Relaxed point defects in Mg2SnGeP4 (I-4)

Each is one defect in a periodic cell, named by the atoms that it adds and removes. Nearby atoms may have rearranged, and its site needn't be the most stable one. Unless it was free, the lattice is the bulk crystal's, which may come from another functional.

Sc in place of one Sn atom (Ge6Mg12P24ScSn5, charge +1), loosely relaxed in r2SCAN:
48
Lattice="2.9134 -8.7402 -5.5427 2.9134 8.7402 -5.5427 8.7402 -2.9134 5.5427" pbc="T T T"
Mg 5.999 -3.12 -8.425
Mg 5.808 2.94 -8.258
Ge 8.68 0.053 -8.225
P 4.168 1.442 -7.06
P 4.374 -4.336 -6.872
P 7.289 -1.402 -6.872
Sc 4.655 -0.937 -6.737
Mg 8.723 -2.997 -5.561
Mg 2.963 -8.695 -5.511
Sn 5.952 -5.813 -5.48
Mg 2.915 -2.95 -5.316
P 6.537 -0.254 -5.052
P 10.091 -1.398 -4.199
P 4.9 -1.399 -4.103
P 4.657 4.169 -4.145
P 4.472 -7.303 -4.045
P 7.31 -4.318 -3.972
P 13.018 -4.179 -3.985
Ge 11.479 -2.651 -2.898
Mg 8.406 0.126 -2.937
Ge 6.218 2.77 -2.852
Mg 3.102 0.115 -2.769
Ge 5.952 -2.969 -2.668
Ge 11.619 2.996 -2.707
Mg 8.809 -5.824 -2.584
P 1.442 -1.475 -1.475
P 10.158 1.599 -1.51
P 10.327 -9.998 -1.366
P 4.436 -4.225 -1.402
P 10.435 -4.163 -1.359
P 7.222 -1.508 -1.353
P 4.614 1.645 -1.439
P 7.281 4.35 -1.403
P 7.098 -7.321 -1.307
Mg 11.63 0.105 -0.055
Sn 8.725 -8.671 0.038
Sn 2.924 -2.836 0.048
Mg 5.813 -5.679 0.104
Sn 8.839 -2.788 0.099
Mg 5.819 0.059 0.106
Sn 8.739 2.976 0.071
P 7.412 -4.334 1.502
P 10.047 -7.155 1.553
P 4.243 -1.297 1.558
P 10.197 -1.249 1.555
P 7.41 1.423 1.555
Mg 5.861 -2.804 2.856
Ge 8.802 0.104 2.873

Sc in place of one Sn atom (Ge6Mg12P24ScSn5, charge +3), loosely relaxed in r2SCAN:
48
Lattice="2.9134 -8.7402 -5.5427 2.9134 8.7402 -5.5427 8.7402 -2.9134 5.5427" pbc="T T T"
Mg 5.937 -3.061 -8.432
Mg 5.79 2.945 -8.25
Ge 8.681 0.06 -8.209
P 4.16 1.443 -7.077
P 4.387 -4.343 -6.866
P 7.298 -1.36 -6.834
Sc 4.655 -0.916 -6.699
Mg 8.675 -3.027 -5.583
Sn 5.84 -5.79 -5.364
Mg 2.926 -2.955 -5.307
P 6.557 -0.201 -5.011
P 10.184 -1.519 -4.308
P 4.579 4.206 -4.234
P 4.931 -1.373 -4.083
P 4.42 -7.342 -4.005
P 7.31 -4.334 -3.952
P 13.036 -4.219 -4.025
Ge 11.512 -2.701 -2.914
Mg 8.592 -0.119 -2.946
Mg 3.082 0.089 -2.819
Ge 5.962 -2.953 -2.663
Mg 8.844 -5.819 -2.574
Ge 5.605 3.275 -2.431
P 10.13 1.59 -1.576
P 1.45 -1.496 -1.492
P 7.342 4.309 -1.478
P 10.359 -10.015 -1.373
P 4.44 -4.225 -1.428
P 10.459 -4.173 -1.354
P 7.162 -7.358 -1.348
P 7.245 -1.527 -1.334
P 4.507 1.623 -1.331
Mg 6.011 -5.591 -0.072
Mg 11.525 0.052 -0.123
Sn 8.775 -8.683 0.016
Sn 2.988 -2.785 0.015
Mg 0.06 0.013 0.005
Sn 8.872 -2.801 0.109
Mg 5.885 0.045 0.128
Sn 8.755 2.879 0.104
P 10.056 -7.168 1.541
P 7.439 -4.326 1.511
P 4.24 -1.268 1.552
P 10.213 -1.249 1.558
P 7.414 1.4 1.589
Ge 8.721 -5.764 2.812
Mg 5.905 -2.731 2.774
Ge 8.828 0.086 2.885

Sc in place of one Sn atom (Ge6Mg12P24ScSn5, atomic moments summing to 0.5 μB), loosely relaxed in r2SCAN:
48
Lattice="2.9134 -8.7402 -5.5427 2.9134 8.7402 -5.5427 8.7402 -2.9134 5.5427" pbc="T T T"
Mg 5.831 0.034 -11.041
Mg 5.835 2.921 -8.269
Mg 5.929 -2.861 -8.229
P 4.176 1.541 -6.994
P 4.313 -4.39 -6.941
P 7.624 -1.034 -6.757
Sc 5.215 -0.458 -5.951
Mg 8.699 2.676 -5.584
Sn 5.846 -5.773 -5.504
Mg 8.715 -2.923 -5.51
P 7.338 0.508 -5.103
P 10.286 -1.556 -4.162
P 4.496 -7.334 -4.086
P 7.172 -4.233 -4.04
P 13.074 -4.2 -3.953
P 4.469 4.333 -4.046
P 4.33 -1.628 -3.914
Mg 8.629 -0.093 -2.94
Ge 5.969 -8.641 -2.842
Mg 8.854 -5.699 -2.786
Ge 11.605 2.887 -2.772
Ge 5.757 -2.936 -2.689
Ge 11.629 -2.76 -2.741
Mg 2.856 -0.007 -2.689
Ge 5.835 2.988 -2.679
P 7.364 -7.306 -1.551
P 10.142 1.545 -1.525
P 10.32 -10.069 -1.437
P 10.344 -4.179 -1.382
P 1.285 -1.585 -1.396
P 7.166 -1.546 -1.431
P 4.448 1.584 -1.418
P 7.254 4.345 -1.376
P 4.456 -4.334 -1.338
Sn 8.741 -8.73 -0.02
Sn 2.908 -2.899 0.004
Sn 8.693 -2.901 0.041
Mg 5.86 0.058 0.013
Mg 11.543 0.089 0.022
Mg 11.584 -5.856 0.107
Sn 8.807 2.969 0.068
P 7.309 -4.536 1.419
P 4.319 -1.358 1.416
P 10.064 -7.232 1.485
P 10.082 -1.362 1.5
P 7.42 1.426 1.475
Mg 5.867 -2.89 2.76
Ge 8.767 0.053 2.8

Sc in place of one Sn atom (Ge6Mg12P24ScSn5, charge +2, atomic moments summing to 0.5 μB), loosely relaxed in r2SCAN:
48
Lattice="2.9134 -8.7402 -5.5427 2.9134 8.7402 -5.5427 8.7402 -2.9134 5.5427" pbc="T T T"
Mg 5.973 -3.07 -8.412
Ge 8.683 0.064 -8.222
Mg 5.798 2.94 -8.25
P 4.165 1.438 -7.067
P 4.382 -4.333 -6.871
P 7.297 -1.355 -6.841
Sc 4.653 -0.928 -6.706
Mg 8.674 -3.014 -5.575
Mg 2.969 -8.709 -5.523
Sn 5.892 -5.798 -5.426
Mg 2.922 -2.957 -5.306
P 6.544 -0.214 -5.003
P 10.157 -1.484 -4.269
P 4.581 4.22 -4.199
P 4.915 -1.385 -4.082
P 4.444 -7.317 -4.026
P 7.306 -4.333 -3.959
P 13.035 -4.205 -4.006
Ge 11.506 -2.689 -2.907
Mg 8.533 -0.056 -2.935
Mg 3.082 0.101 -2.792
Ge 5.957 -2.967 -2.663
Ge 5.902 2.989 -2.677
Ge 11.625 2.983 -2.719
Mg 8.832 -5.824 -2.585
P 10.134 1.592 -1.553
P 1.44 -1.484 -1.486
P 10.351 -10.002 -1.371
P 4.43 -4.218 -1.417
P 10.449 -4.174 -1.354
P 4.535 1.618 -1.369
P 7.31 4.359 -1.421
P 7.14 -7.341 -1.332
P 7.228 -1.528 -1.335
Mg 11.577 0.086 -0.102
Sn 8.757 -8.678 0.025
Mg 5.943 -5.611 -0.014
Sn 2.948 -2.805 0.033
Sn 8.86 -2.795 0.105
Mg 5.847 0.048 0.118
Sn 8.743 2.935 0.079
P 7.433 -4.325 1.511
P 10.208 -1.243 1.549
P 10.052 -7.165 1.552
P 4.24 -1.286 1.56
P 7.415 1.412 1.564
Mg 5.886 -2.767 2.823
Ge 8.818 0.099 2.873

Sc in place of one Sn atom (Ge6Mg12P24ScSn5, charge -2, atomic moments summing to 0.4 μB), relaxed in r2SCAN:
48
Lattice="2.9134 -8.7402 -5.5427 2.9134 8.7402 -5.5427 8.7402 -2.9134 5.5427" pbc="T T T"
Mg 5.849 -2.859 -8.303
Mg 5.794 2.871 -8.284
P 4.286 -4.452 -7.014
P 7.382 -1.318 -7.013
P 4.225 1.355 -6.996
Mg 8.658 -2.881 -5.573
Sc 5.814 0.014 -5.552
Sn 5.812 -5.829 -5.544
Mg 2.927 -2.886 -5.532
Sn 11.634 -0.007 -5.546
Mg 8.749 2.844 -5.503
Mg 2.934 2.918 -5.549
Sn 5.851 5.801 -5.536
Mg 2.917 8.734 -5.537
P 4.465 -7.367 -4.096
P 7.187 -4.307 -4.097
P 12.991 -4.26 -4.088
P 4.49 -1.583 -4.085
P 10.215 -1.52 -4.136
P 7.162 1.576 -4.064
P 4.455 4.31 -4.074
Ge 5.85 -8.787 -2.813
Mg 8.753 -5.836 -2.801
Ge 5.782 -2.968 -2.769
Ge 11.608 -2.851 -2.797
Mg 2.96 -0.044 -2.791
Mg 8.705 0.041 -2.798
Ge 5.86 2.956 -2.765
P 7.221 -7.383 -1.485
P 10.275 -4.273 -1.471
P 7.221 -1.591 -1.486
P 4.454 1.586 -1.457
P 10.287 -10.096 -1.449
P 4.456 -4.349 -1.402
P 1.386 -1.564 -1.439
P 10.285 1.559 -1.44
P 7.197 4.337 -1.419
Mg 5.859 0.001 -0.079
Sn 8.745 -2.92 -0.006
Sn 8.746 2.941 -0.009
P 10.115 -7.207 1.437
P 4.345 -1.366 1.38
P 7.394 1.359 1.416
P 7.394 -4.471 1.454
P 10.123 -1.386 1.452
Mg 5.835 -2.907 2.75
Ge 8.759 -5.845 2.765
Ge 8.753 -0.007 2.751

V in place of one Ge atom (Ge5Mg12P24Sn6V, charge +1), relaxed in r2SCAN:
48
Lattice="2.9134 -8.7402 -5.5427 2.9134 8.7402 -5.5427 8.7402 -2.9134 5.5427" pbc="T T T"
Mg 5.806 -2.909 -8.318
Mg 5.815 2.909 -8.308
P 4.269 -4.462 -7.014
P 7.388 -1.373 -7.026
P 4.279 1.352 -6.973
Mg 8.754 -2.936 -5.588
Sn 5.807 -0.069 -5.568
Sn 5.782 -5.797 -5.529
Sn 11.644 0.007 -5.535
Mg 2.926 2.912 -5.497
Mg 8.724 2.901 -5.489
P 4.457 -7.368 -4.095
P 7.207 -4.296 -4.11
P 13.02 -4.266 -4.093
P 4.472 -1.583 -4.08
P 10.289 -1.566 -4.111
P 7.107 1.497 -4.035
P 4.557 4.301 -4.05
Ge 5.831 -8.72 -2.778
Mg 8.731 -5.836 -2.757
Ge 5.847 -2.947 -2.771
Ge 11.645 -2.913 -2.765
Mg 2.916 -0.026 -2.792
Mg 8.773 -0.032 -2.756
V 5.833 2.906 -2.788
P 10.279 -4.273 -1.451
P 7.199 -1.571 -1.456
P 4.45 1.636 -1.514
P 7.22 4.194 -1.523
P 10.273 -10.08 -1.445
P 7.177 -7.371 -1.425
P 4.461 -4.294 -1.442
P 1.367 -1.548 -1.448
P 10.304 1.548 -1.446
Mg 5.83 0.016 -0.054
Mg 11.637 -5.832 -0.003
Sn 2.954 -2.866 -0.029
Sn 8.741 -2.921 0.007
Sn 8.777 2.891 0.024
P 4.293 -1.33 1.443
P 7.364 1.373 1.437
P 10.101 -7.202 1.457
P 7.38 -4.455 1.47
P 10.094 -1.374 1.464
Ge 8.752 -5.83 2.767
Mg 5.84 -2.875 2.754
Ge 8.722 -0.004 2.76
Mg 8.735 -2.9 5.53

V in place of one Ge atom (Ge5Mg12P24Sn6V, charge -1, atomic moments summing to 1.7 μB), relaxed in r2SCAN:
48
Lattice="2.9134 -8.7402 -5.5427 2.9134 8.7402 -5.5427 8.7402 -2.9134 5.5427" pbc="T T T"
Mg 5.829 -0.001 -11.078
Mg 5.835 -2.953 -8.32
Ge 8.742 -0.015 -8.322
Mg 5.803 2.918 -8.267
P 4.276 -4.484 -6.979
P 7.393 -1.4 -7.017
P 4.276 1.338 -6.955
Mg 8.778 -2.943 -5.564
Sn 5.879 -0.03 -5.553
Sn 5.809 -5.872 -5.528
Sn 11.648 0 -5.538
Mg 2.927 2.949 -5.523
Mg 8.716 2.884 -5.533
P 7.187 -4.295 -4.111
P 13.043 -4.288 -4.058
P 4.478 -1.557 -4.112
P 10.296 -1.551 -4.083
P 7.192 1.494 -4.095
P 4.487 4.316 -4.106
P 4.433 -7.369 -4.046
Mg 8.741 -5.836 -2.796
Ge 5.832 -2.929 -2.786
Ge 11.664 -2.917 -2.762
Mg 2.936 0.002 -2.789
Mg 8.748 0.002 -2.781
V 5.83 2.904 -2.784
Mg 8.723 5.833 -2.76
P 7.202 -7.383 -1.46
P 10.272 -4.276 -1.454
P 7.195 -1.557 -1.459
P 1.366 -1.523 -1.485
P 4.415 1.562 -1.46
P 10.285 1.563 -1.452
P 7.234 4.253 -1.456
P 10.281 -10.099 -1.445
P 4.454 -4.256 -1.439
Mg 11.647 -5.831 -0.004
Sn 2.885 -2.885 -0.013
Sn 8.733 -2.908 -0.002
Mg 5.806 0.025 -0.039
Sn 8.761 2.945 0.008
P 7.365 -4.452 1.441
P 4.284 -1.355 1.434
P 10.101 -1.363 1.444
P 7.393 1.369 1.433
P 10.097 -7.195 1.459
Ge 8.729 -5.816 2.764
Ge 8.737 -0.003 2.767

V in place of one Ge atom (Ge5Mg12P24Sn6V, charge -3, atomic moments summing to 1.8 μB), relaxed in r2SCAN:
48
Lattice="2.9134 -8.7402 -5.5427 2.9134 8.7402 -5.5427 8.7402 -2.9134 5.5427" pbc="T T T"
Mg 5.818 0.01 -11.069
Mg 5.885 -2.977 -8.321
Ge 8.741 -0.044 -8.328
Mg 5.796 2.937 -8.239
P 4.284 -4.465 -6.991
P 7.414 -1.427 -6.999
P 4.307 1.335 -6.927
Mg 8.821 -2.954 -5.574
Mg 8.658 2.907 -5.553
Sn 5.673 5.805 -5.553
Sn 5.792 -5.91 -5.547
Sn 5.946 -0.016 -5.513
Mg 2.976 2.971 -5.515
P 7.2 -4.318 -4.172
P 4.477 -1.552 -4.119
P 10.299 -1.537 -4.062
P 7.175 1.572 -4.065
P 4.411 -7.363 -4.013
P 13.071 -4.295 -4.019
P 4.504 4.224 -4.007
Mg 8.733 -5.842 -2.825
Ge 5.84 -2.943 -2.808
Mg 2.909 -0.018 -2.815
Mg 8.735 0.055 -2.819
Ge 11.682 -2.904 -2.748
V 5.843 2.893 -2.612
P 10.294 -10.088 -1.453
P 7.178 -7.354 -1.476
P 10.264 -4.285 -1.471
P 1.311 -1.475 -1.53
P 7.217 -1.52 -1.517
P 4.421 -4.216 -1.445
P 4.354 1.454 -1.434
P 10.284 1.545 -1.436
P 7.353 4.324 -1.441
Sn 8.716 -8.73 -0.021
Mg 11.646 -5.833 0
Sn 8.729 -2.876 -0.036
Mg 5.781 -0.035 -0.031
Sn 8.789 2.951 0.021
P 7.364 -4.441 1.387
P 4.251 -1.416 1.422
P 10.109 -1.343 1.414
P 7.389 1.35 1.419
P 10.089 -7.199 1.459
Mg 5.849 -2.888 2.748
Ge 8.697 -5.802 2.754
Ge 8.75 0.008 2.759

V in place of one Ge atom (Ge5Mg12P24Sn6V, charge -2, atomic moments summing to 2.2 μB), loosely relaxed in r2SCAN:
48
Lattice="2.9134 -8.7402 -5.5427 2.9134 8.7402 -5.5427 8.7402 -2.9134 5.5427" pbc="T T T"
Mg 5.826 0 -11.066
Mg 5.885 -2.986 -8.354
Ge 8.752 -0.024 -8.317
Mg 5.8 2.918 -8.234
P 4.295 -4.476 -6.987
P 7.407 -1.42 -7.03
P 4.283 1.318 -6.934
Mg 8.791 -2.94 -5.563
Sn 5.807 -5.906 -5.539
Sn 5.91 -0.042 -5.529
Sn 11.646 0 -5.538
Mg 8.678 2.881 -5.524
Mg 2.944 2.956 -5.529
Sn 5.76 5.868 -5.531
P 7.172 -4.3 -4.128
P 4.46 -1.565 -4.114
P 10.301 -1.547 -4.071
P 7.155 1.529 -4.078
P 4.522 4.26 -4.111
P 4.425 -7.369 -4.022
P 13.059 -4.301 -4.042
Mg 8.731 -5.834 -2.806
Ge 5.817 -2.933 -2.792
Ge 11.677 -2.92 -2.758
Mg 2.904 -0.015 -2.811
Mg 8.724 0.026 -2.814
Ge 11.629 2.925 -2.78
V 5.838 2.911 -2.677
P 7.198 -7.372 -1.452
P 10.269 -4.281 -1.46
P 7.201 -1.552 -1.482
P 1.336 -1.509 -1.504
P 4.367 1.494 -1.475
P 10.274 1.551 -1.457
P 7.297 4.33 -1.457
P 10.304 -10.079 -1.439
P 4.441 -4.234 -1.423
Mg 5.803 0.02 -0.057
Mg 11.646 -5.843 -0.009
Sn 8.727 -2.903 -0.016
Sn 8.765 2.966 -0.003
P 7.361 -4.454 1.425
P 4.298 -1.351 1.432
P 10.095 -1.352 1.426
P 7.391 1.373 1.422
P 10.097 -7.201 1.467
Mg 5.846 -2.878 2.775
Ge 8.744 0.014 2.759

V in place of one Ge atom (Ge5Mg12P24Sn6V, atomic moments summing to 1 μB), relaxed in r2SCAN:
48
Lattice="2.9134 -8.7402 -5.5427 2.9134 8.7402 -5.5427 8.7402 -2.9134 5.5427" pbc="T T T"
Mg 5.822 -2.945 -8.329
Mg 5.805 2.912 -8.278
P 4.266 -4.471 -7.002
P 7.384 -1.393 -7.032
P 4.274 1.338 -6.959
Mg 8.762 -2.938 -5.582
Sn 5.84 -0.061 -5.561
Sn 5.787 -5.832 -5.531
Sn 11.641 0.004 -5.534
Mg 2.929 2.928 -5.504
Mg 8.724 2.895 -5.502
P 4.438 -7.363 -4.067
P 7.194 -4.293 -4.115
P 13.036 -4.279 -4.078
P 4.473 -1.58 -4.095
P 10.288 -1.56 -4.094
P 7.134 1.501 -4.078
P 4.545 4.303 -4.092
Ge 5.824 -8.733 -2.778
Mg 8.732 -5.836 -2.781
Ge 5.841 -2.941 -2.777
Ge 11.655 -2.92 -2.764
Mg 2.941 -0.005 -2.79
Mg 8.762 -0.002 -2.77
V 5.828 2.899 -2.789
P 10.273 -4.277 -1.453
P 7.201 -1.563 -1.462
P 1.376 -1.527 -1.469
P 4.441 1.612 -1.466
P 7.214 4.21 -1.482
P 10.272 -10.089 -1.445
P 7.187 -7.374 -1.44
P 4.46 -4.275 -1.436
P 10.307 1.555 -1.448
Mg 11.653 -11.644 -0.003
Mg 11.639 -5.835 -0.004
Sn 2.93 -2.865 -0.02
Sn 8.737 -2.914 0.003
Mg 5.822 0.018 -0.05
Sn 8.773 2.917 0.009
P 4.293 -1.332 1.443
P 7.378 1.372 1.429
P 10.1 -7.201 1.46
P 7.374 -4.449 1.464
P 10.098 -1.369 1.456
Ge 8.749 -5.819 2.768
Mg 5.813 -2.892 2.773
Ge 8.724 -0.004 2.76

Fe in place of one Sn atom (FeGe6Mg12P24Sn5, charge -2, atomic moments summing to 3.5 μB), relaxed in r2SCAN:
48
Lattice="2.9134 -8.7402 -5.5427 2.9134 8.7402 -5.5427 8.7402 -2.9134 5.5427" pbc="T T T"
Mg 5.841 -0.007 -11.063
Ge 8.721 -0.065 -8.274
Mg 5.869 -2.832 -8.242
Mg 5.785 2.833 -8.22
P 4.28 -4.447 -6.987
P 7.293 -1.233 -6.893
P 4.345 1.241 -6.876
Mg 8.661 -2.865 -5.578
Mg 2.966 2.882 -5.578
Sn 5.817 -5.84 -5.544
Mg 2.955 -2.861 -5.489
Fe 5.823 0.002 -5.542
Sn 11.646 -0.001 -5.538
Mg 8.696 2.838 -5.492
Sn 5.83 5.805 -5.549
P 4.6 -1.482 -4.194
P 7.044 1.479 -4.19
P 4.477 -7.374 -4.063
P 7.173 -4.295 -4.085
P 13 -4.274 -4.072
P 10.272 -1.548 -4.11
P 4.448 4.308 -4.066
Mg 2.993 -0.047 -2.861
Mg 8.662 0.043 -2.874
Mg 8.741 -5.831 -2.781
Ge 5.767 -2.904 -2.8
Ge 5.865 2.896 -2.804
Ge 11.663 2.897 -2.761
Mg 8.736 5.813 -2.785
Ge 11.674 -2.849 -2.729
P 7.205 -7.379 -1.458
P 10.287 -4.286 -1.462
P 7.2 -1.56 -1.484
P 1.389 -1.537 -1.464
P 10.271 1.524 -1.465
P 4.449 1.559 -1.469
P 10.287 -10.114 -1.447
P 4.465 -4.316 -1.426
P 7.176 4.303 -1.43
Sn 8.738 -2.914 -0.031
Mg 5.834 0 -0.038
Sn 8.753 2.935 -0.02
P 7.395 -4.477 1.44
P 4.291 -1.372 1.424
P 10.107 -1.375 1.441
P 7.401 1.367 1.436
P 10.122 -7.211 1.464
Ge 8.756 -0.008 2.776

Fe in place of one Sn atom (FeGe6Mg12P24Sn5, atomic moments summing to 3.5 μB), relaxed in r2SCAN:
48
Lattice="2.9134 -8.7402 -5.5427 2.9134 8.7402 -5.5427 8.7402 -2.9134 5.5427" pbc="T T T"
Mg 5.804 -2.89 -8.279
Ge 8.682 0.026 -8.269
Mg 5.822 2.922 -8.273
P 4.283 -4.474 -6.983
P 7.208 -1.227 -6.892
P 4.441 1.207 -6.944
Mg 2.976 2.883 -5.571
Sn 5.828 -5.844 -5.547
Mg 2.949 -2.892 -5.515
Mg 8.679 -2.875 -5.515
Fe 5.805 0.002 -5.518
Mg 8.704 2.874 -5.492
P 4.658 -1.52 -4.22
P 7.029 1.479 -4.19
P 4.442 -7.353 -4.083
P 7.178 -4.302 -4.07
P 13.016 -4.298 -4.119
P 10.312 -1.54 -4.085
P 4.455 4.302 -4.075
Mg 2.995 -0.022 -2.876
Mg 8.751 -5.847 -2.765
Ge 5.823 -2.913 -2.75
Ge 11.69 -2.924 -2.763
Mg 8.678 0.022 -2.845
Ge 5.826 2.899 -2.779
Mg 8.726 5.823 -2.774
P 10.289 -10.112 -1.47
P 10.298 -4.287 -1.456
P 1.405 -1.529 -1.502
P 4.455 1.532 -1.457
P 10.282 1.518 -1.483
P 7.189 -7.374 -1.427
P 4.462 -4.273 -1.412
P 7.198 -1.542 -1.445
P 7.164 4.294 -1.441
Sn 8.757 -8.746 -0.005
Sn 2.896 -2.898 -0.001
Sn 8.744 -2.916 -0.021
Mg 0.015 -0.005 -0.023
Mg 5.808 -0.008 0.026
Sn 8.737 2.902 -0.028
P 7.386 -4.458 1.444
P 10.123 -1.378 1.42
P 7.401 1.358 1.448
P 10.108 -7.191 1.455
P 4.221 -1.36 1.497
Ge 8.74 -5.828 2.769
Ge 8.765 -0.015 2.764

Fe in place of one Sn atom (FeGe6Mg12P24Sn5, charge +2, atomic moments summing to 1.9 μB), loosely relaxed in r2SCAN:
48
Lattice="2.9134 -8.7402 -5.5427 2.9134 8.7402 -5.5427 8.7402 -2.9134 5.5427" pbc="T T T"
Ge 8.708 0.062 -8.264
Mg 5.803 -2.897 -8.227
Mg 5.852 2.911 -8.23
P 4.284 -4.479 -6.95
P 7.22 -1.15 -6.766
P 4.451 1.136 -6.836
Fe 5.812 -0.009 -5.563
Mg 8.709 2.909 -5.557
Sn 5.806 -5.855 -5.52
Mg 2.931 -2.891 -5.516
Mg 8.763 -2.942 -5.544
P 4.737 -1.369 -4.281
P 6.914 1.377 -4.311
P 4.419 -7.375 -4.06
P 7.199 -4.297 -4.095
P 13.055 -4.328 -4.125
P 10.371 -1.577 -4.098
P 4.426 4.307 -4.096
Mg 2.923 0.022 -2.87
Mg 8.726 -0.04 -2.889
Ge 11.707 -3 -2.76
Ge 5.906 -2.889 -2.768
Ge 5.734 2.875 -2.79
Mg 8.733 5.82 -2.767
Mg 8.756 -5.837 -2.744
P 10.302 -10.108 -1.477
P 4.455 -4.187 -1.451
P 1.397 -1.539 -1.519
P 10.25 1.535 -1.54
P 7.178 4.206 -1.509
P 7.198 -7.382 -1.393
P 10.287 -4.269 -1.418
P 7.203 -1.498 -1.446
P 4.423 1.503 -1.438
Mg 11.662 0.01 -0.051
Sn 8.805 -8.752 0
Sn 2.886 -2.863 0.013
Sn 8.731 -2.89 -0.001
Sn 8.732 2.87 -0.01
Mg 5.795 -0.008 0.059
P 7.362 -4.457 1.428
P 10.106 -1.338 1.41
P 10.138 -7.208 1.494
P 4.206 -1.362 1.537
P 7.375 1.367 1.469
Ge 8.736 -5.823 2.741
Ge 8.752 0.009 2.77
Mg 8.757 -2.924 5.505

Fe in place of one Sn atom (FeGe6Mg12P24Sn5, charge -4, atomic moments summing to 3.2 μB), relaxed in r2SCAN:
48
Lattice="2.9134 -8.7402 -5.5427 2.9134 8.7402 -5.5427 8.7402 -2.9134 5.5427" pbc="T T T"
Mg 5.898 -2.809 -8.262
Ge 8.716 -0.104 -8.266
Mg 5.782 2.79 -8.209
P 4.302 -4.431 -7.029
P 7.277 -1.23 -6.864
P 4.351 1.23 -6.83
Mg 8.664 -2.853 -5.588
Mg 2.952 2.884 -5.58
Sn 5.796 -5.842 -5.545
Mg 2.962 -2.88 -5.5
Fe 5.819 0.017 -5.535
Mg 8.694 2.878 -5.487
Mg 2.946 8.716 -5.52
P 4.59 -1.464 -4.238
P 7.051 1.485 -4.233
P 7.166 -4.292 -4.093
P 12.992 -4.273 -4.072
P 10.262 -1.533 -4.113
P 4.465 4.305 -4.067
P 4.475 -7.386 -4.043
Mg 3.005 -0.055 -2.858
Mg 8.653 0.073 -2.892
Ge 5.732 -2.888 -2.831
Ge 5.903 2.888 -2.81
Mg 8.743 5.806 -2.786
Mg 8.709 -5.817 -2.738
Ge 11.675 -2.825 -2.715
P 10.296 -10.139 -1.457
P 4.448 -4.32 -1.455
P 1.43 -1.524 -1.453
P 7.193 -1.532 -1.53
P 4.452 1.569 -1.467
P 7.195 -7.391 -1.432
P 10.269 -4.267 -1.439
P 10.23 1.496 -1.433
P 7.192 4.305 -1.408
Sn 8.762 -8.752 0.008
Sn 2.932 -2.932 -0.008
Sn 8.697 -2.879 -0.025
Mg 5.833 -0.007 -0.038
Sn 8.75 2.9 -0.001
P 10.215 -7.295 1.434
P 7.358 -4.415 1.422
P 4.32 -1.388 1.442
P 10.104 -1.373 1.452
P 7.351 1.37 1.483
Ge 8.764 -5.868 2.749
Ge 8.747 -0.009 2.776

Fe in place of one Sn atom (FeGe6Mg12P24Sn5, charge -3, atomic moments summing to 2.8 μB), relaxed in r2SCAN:
48
Lattice="2.9134 -8.7402 -5.5427 2.9134 8.7402 -5.5427 8.7402 -2.9134 5.5427" pbc="T T T"
Mg 5.839 -0.009 -11.057
Ge 8.703 -0.102 -8.267
Mg 5.887 -2.819 -8.234
Mg 5.776 2.809 -8.202
P 4.275 -4.436 -6.994
P 7.28 -1.232 -6.864
P 4.357 1.236 -6.839
Mg 8.657 -2.859 -5.589
Mg 2.978 2.884 -5.58
Sn 5.829 5.792 -5.55
Sn 5.809 -5.838 -5.543
Mg 2.953 -2.858 -5.482
Fe 5.819 0.011 -5.535
Sn 11.623 -0.005 -5.534
Mg 8.697 2.834 -5.488
P 4.595 -1.469 -4.222
P 7.051 1.473 -4.217
P 4.473 -7.379 -4.058
P 7.163 -4.287 -4.084
P 13.006 -4.276 -4.065
P 10.247 -1.543 -4.106
P 4.46 4.304 -4.052
Mg 3.009 -0.049 -2.869
Mg 8.642 0.052 -2.886
Mg 8.734 -5.822 -2.786
Ge 5.734 -2.891 -2.81
Ge 5.899 2.879 -2.806
Ge 11.667 2.89 -2.764
Ge 11.686 -2.819 -2.721
P 7.202 -7.384 -1.472
P 10.29 -4.282 -1.468
P 7.197 -1.561 -1.486
P 1.389 -1.536 -1.464
P 10.274 1.513 -1.471
P 4.449 1.565 -1.464
P 10.281 -10.11 -1.442
P 4.458 -4.331 -1.426
P 7.189 4.315 -1.424
Sn 8.748 -2.905 -0.036
Mg 5.834 0 -0.043
Sn 8.769 2.939 -0.026
P 7.405 -4.474 1.434
P 4.302 -1.385 1.414
P 10.113 -1.365 1.444
P 7.403 1.371 1.431
P 10.122 -7.225 1.464
Mg 5.829 -2.929 2.755
Ge 8.755 -0.005 2.776

Fe in place of one Sn atom (FeGe6Mg12P24Sn5, charge -1, atomic moments summing to 4.1 μB), loosely relaxed in r2SCAN:
48
Lattice="2.9134 -8.7402 -5.5427 2.9134 8.7402 -5.5427 8.7402 -2.9134 5.5427" pbc="T T T"
Ge 8.72 -0.021 -8.27
Mg 5.847 -2.848 -8.224
Mg 5.803 2.849 -8.22
P 4.28 -4.472 -6.978
P 7.298 -1.224 -6.869
P 4.344 1.232 -6.872
Mg 8.697 -2.888 -5.571
Mg 2.944 2.905 -5.579
Sn 5.822 -5.845 -5.535
Mg 2.941 -2.884 -5.503
Fe 5.817 -0.002 -5.542
Sn 11.666 -0.005 -5.53
Mg 8.706 2.864 -5.518
P 4.606 -1.483 -4.211
P 7.034 1.481 -4.212
P 4.463 -7.376 -4.067
P 7.195 -4.302 -4.091
P 13.021 -4.283 -4.084
P 10.295 -1.554 -4.095
P 4.434 4.324 -4.072
Mg 2.979 -0.035 -2.865
Mg 8.672 0.028 -2.869
Mg 8.749 -5.837 -2.773
Ge 5.81 -2.906 -2.81
Ge 5.821 2.896 -2.813
Mg 8.737 5.82 -2.774
Ge 11.678 -2.895 -2.737
P 10.292 -10.103 -1.454
P 7.195 -1.557 -1.472
P 1.395 -1.544 -1.479
P 4.444 1.548 -1.465
P 10.262 1.543 -1.485
P 7.178 4.268 -1.458
P 7.215 -7.382 -1.44
P 4.464 -4.272 -1.443
P 10.281 -4.281 -1.448
Sn 2.914 -2.912 0.002
Sn 8.732 -2.911 -0.016
Mg 0.018 -0.006 -0.001
Mg 5.819 -0.007 -0.016
Sn 8.746 2.92 -0.006
P 7.378 -4.47 1.44
P 10.113 -1.373 1.433
P 7.387 1.361 1.438
P 10.131 -7.217 1.48
P 4.268 -1.364 1.463
Ge 8.747 -5.834 2.763
Ge 8.756 -0.007 2.762
